Relaxed structures from a DFT study of the aqueous equilibrium [Fe(H2O)6]²⁺ + C2H3O2⁻ ⇌ [Fe(C2H3O2)(H2O)5]⁺ + H2O; ligand, in any protonation state: acetate

They can include metastable forms and fragments. Learned potentials proposed many of the starting structures.

A dissolved species (2 C, 1 Fe, 13 H and 7 O atoms, charge +1, quintet), relaxed in B3LYP-D4 in a continuum of water:
23
pbc="F F F"
Fe 0.318 0.318 0.724
O 0.451 -0.949 -2.382
C -0.701 -0.86 -1.891
C -1.901 -1.33 -2.682
O -0.942 -0.373 -0.73
H -2.54 -0.461 -2.907
H -1.601 -1.813 -3.62
H -2.498 -2.025 -2.074
O 0.866 -1.674 1.433
O -0.058 2.42 0.288
O 1.654 1.037 2.282
O 2.025 0.242 -0.649
O -1.325 0.373 2.155
H -0.976 2.723 0.372
H 2.024 1.922 2.132
H -1.386 -0.368 2.779
H 1.316 -2.241 0.787
H 2.304 1.109 -0.982
H 1.565 -0.212 -1.418
H -1.401 1.174 2.699
H 2.417 0.465 2.469
H 0.148 -2.217 1.797
H 0.239 2.738 -0.58

A dissolved species (2 C, 1 Fe, 11 H and 6 O atoms, charge +1, quintet), relaxed in B3LYP-D4 in a continuum of water:
20
pbc="F F F"
Fe 0.31 0.549 -0.14
O -1.506 -0.515 0.056
C -0.939 -1.626 0.353
C -1.79 -2.828 0.651
O 0.322 -1.675 0.402
H -2.339 -2.648 1.59
H -1.18 -3.734 0.756
H -2.538 -2.963 -0.144
O 0.344 1.148 1.947
O 2.419 0.812 -0.099
O -0.412 2.487 -0.639
O 0.485 0.106 -2.25
H -0.352 1.766 2.223
H 0.315 0.423 2.592
H 2.785 1.425 0.56
H 2.863 1.02 -0.937
H -0.278 3.233 -0.032
H -0.28 2.84 -1.534
H 0.733 0.829 -2.849
H 1.039 -0.648 -2.508

A dissolved species (2 C, 1 Fe, 13 H and 7 O atoms, charge +1, quintet), relaxed in B3LYP-D4 in a continuum of water:
23
pbc="F F F"
Fe -0.21 -0.447 -0.632
O 0.783 0.245 1.021
C 0.626 1.32 1.7
C 1.619 1.561 2.814
O -0.291 2.152 1.484
H 1.579 0.72 3.524
H 1.413 2.5 3.342
H 2.637 1.585 2.396
O 0.848 0.886 -1.99
O -1.361 -1.892 0.525
O -1.758 1.086 -0.408
O 1.32 -1.965 -0.961
O -1.248 -1.2 -2.39
H 2.24 -1.657 -0.977
H -1.368 -2.817 0.231
H 0.358 1.663 -2.303
H -2.066 -1.687 -2.199
H -2.593 0.755 -0.042
H -2.287 -1.671 0.713
H -1.493 -0.533 -3.052
H 1.313 -2.718 -0.348
H 1.263 0.505 -2.78
H -1.323 1.61 0.331

A dissolved species (2 C, 1 Fe, 13 H and 7 O atoms, charge +1, quintet), relaxed in B3LYP-D4 in a continuum of water:
23
pbc="F F F"
Fe -0.735 -0.044 0
O 1.223 -0.432 -0.431
C 2.307 0.065 0.039
C 3.597 -0.52 -0.49
O 2.337 0.99 0.889
H 4.473 -0.054 -0.023
H 3.608 -1.606 -0.304
H 3.638 -0.377 -1.582
O -1.005 1.173 -1.788
O -2.828 0.371 0.451
O -1.354 -1.785 -1.152
O -0.17 1.695 1.21
O -0.72 -1.248 1.814
H -1.683 0.9 -2.427
H -1.135 2.127 -1.663
H -3.183 1.175 0.038
H -3.043 0.45 1.395
H -2.053 -1.646 -1.812
H -1.624 -2.572 -0.653
H -0.336 2.546 0.775
H 0.826 1.565 1.184
H -1.334 -1.997 1.874
H -0.806 -0.775 2.658

A dissolved species (2 C, 1 Fe, 15 H and 8 O atoms, charge +1, quintet), relaxed in B3LYP-D4 in a continuum of water:
26
pbc="F F F"
Fe -0.244 0.491 -0.621
O 0.424 -0.279 1.295
C 0.999 -1.395 1.51
C 1.242 -1.793 2.947
O 1.349 -2.181 0.582
H 2.115 -2.455 3.031
H 0.357 -2.35 3.299
H 1.365 -0.91 3.589
O -0.363 -1.526 -1.384
O 0.02 2.454 0.342
O 0.328 1.606 -2.458
O 2.072 0.133 -0.945
O -2.168 0.839 -1.915
O -2.104 0.268 0.727
H -1.227 -1.96 -1.315
H 0.244 -1.995 -0.752
H -0.753 3.04 0.316
H 0.241 2.371 1.284
H -0.309 2.286 -2.727
H 1.182 2.064 -2.403
H 2.168 -0.763 -0.568
H 2.349 0.042 -1.871
H -2.89 0.292 -1.567
H -2.078 0.566 -2.842
H -1.692 0.083 1.588
H -2.628 1.074 0.859

A dissolved species with 12 outer waters (2 C, 1 Fe, 37 H and 19 O atoms, charge +1, quintet), relaxed in B3LYP-D4 in a continuum of water:
59
pbc="F F F"
Fe 0.078 -0.23 0.589
O 2.141 -0.477 0.46
C 3.145 0.225 0.832
C 4.508 -0.282 0.428
O 3.036 1.291 1.49
H 5.308 0.363 0.812
H 4.643 -1.309 0.801
H 4.561 -0.325 -0.671
O 0.073 0.616 -1.458
O -2.01 0.311 0.565
O -0.424 -2.173 -0.287
O 0.436 1.676 1.708
O -0.072 -1.256 2.49
H -0.272 -0.084 -2.073
H -0.576 1.359 -1.498
H -2.125 1.152 0.07
H -2.473 0.429 1.431
H -0.775 -2.096 -1.204
H -1.07 -2.658 0.276
H 0.218 2.515 1.238
H 1.435 1.646 1.732
H -0.718 -1.998 2.43
H -0.357 -0.67 3.223
O 2.231 -2.825 -0.957
H 1.284 -2.937 -0.738
H 2.421 -1.975 -0.497
O -0.734 -1.509 -2.895
H 0.115 -1.816 -3.296
H -1.414 -1.496 -3.608
O 2.721 3.447 -0.427
H 2.949 2.855 0.316
H 2.666 2.828 -1.196
O 1.822 -2.207 -3.594
H 1.975 -3.006 -4.12
H 2.056 -2.46 -2.664
O 0.162 3.992 0.233
H 0.098 4.855 0.668
H 1.11 3.892 -0.06
O -4.174 -2.031 2.617
H -4.845 -1.95 1.923
H -3.876 -1.107 2.794
O 2.475 1.539 -2.392
H 1.6 1.18 -2.103
H 2.331 1.859 -3.295
O -1.881 -3.196 1.79
H -2.767 -2.837 2.062
H -1.857 -4.117 2.09
O -1.768 2.575 -1.018
H -2.312 3.054 -1.661
H -1.148 3.233 -0.618
O -0.748 0.945 4.022
H -0.272 1.39 3.275
H -0.412 1.329 4.845
O -2.651 -1.453 -4.879
H -3.412 -2.025 -4.693
H -3.035 -0.569 -4.993
O -3.207 0.524 3.005
H -3.82 1.259 3.154
H -2.392 0.732 3.527

A dissolved species with 12 outer waters (2 C, 1 Fe, 35 H and 18 O atoms, charge +1, quintet), relaxed in B3LYP-D4 in a continuum of water:
56
pbc="F F F"
Fe -0.046 -0.267 -0.329
O -2.013 -1.094 -0.255
C -1.695 -2.245 0.2
C -2.763 -3.276 0.418
O -0.48 -2.474 0.464
H -3.493 -2.887 1.144
H -2.339 -4.218 0.785
H -3.302 -3.448 -0.526
O -0.076 0.51 1.684
O 2.057 -0.439 -0.176
O -0.538 1.589 -1.159
O 0.152 -1.016 -2.392
H -0.879 1.046 1.912
H -0.006 -0.218 2.345
H 2.592 0.401 -0.24
H 2.398 -1.063 -0.862
H -0.563 2.438 -0.653
H -0.171 1.753 -2.058
H 0.372 -0.252 -2.973
H 0.926 -1.619 -2.434
O -0.708 3.746 0.482
H -1.113 4.588 0.225
H -1.323 3.321 1.131
O 2.443 -2.486 -1.922
H 3.204 -2.783 -2.44
H 2.296 -3.162 -1.208
O 0.283 -1.829 3.068
H -0.087 -2.285 2.283
H -0.199 -2.175 3.834
O 3.334 1.906 -0.262
H 2.749 2.326 0.433
H 4.233 1.921 0.099
O -2.147 2.184 2.179
H -2.239 2.455 3.105
H -3.068 1.967 1.865
O -4.546 -0.244 -0.66
H -3.624 -0.594 -0.563
H -4.576 0.148 -1.546
O 0.672 1.423 -3.58
H 0.379 1.781 -4.431
H 1.595 1.765 -3.432
O -4.634 1.621 1.324
H -5.059 2.418 0.97
H -4.631 0.973 0.572
O 1.84 -4.013 0.244
H 0.919 -3.682 0.299
H 2.308 -3.454 0.906
O 1.635 2.749 1.613
H 1.164 1.898 1.753
H 0.937 3.312 1.216
O 3.127 2.365 -2.97
H 3.223 2.237 -1.996
H 3.851 1.855 -3.363
O 2.876 -2.053 2.002
H 2.667 -1.401 1.299
H 2.082 -2.021 2.575
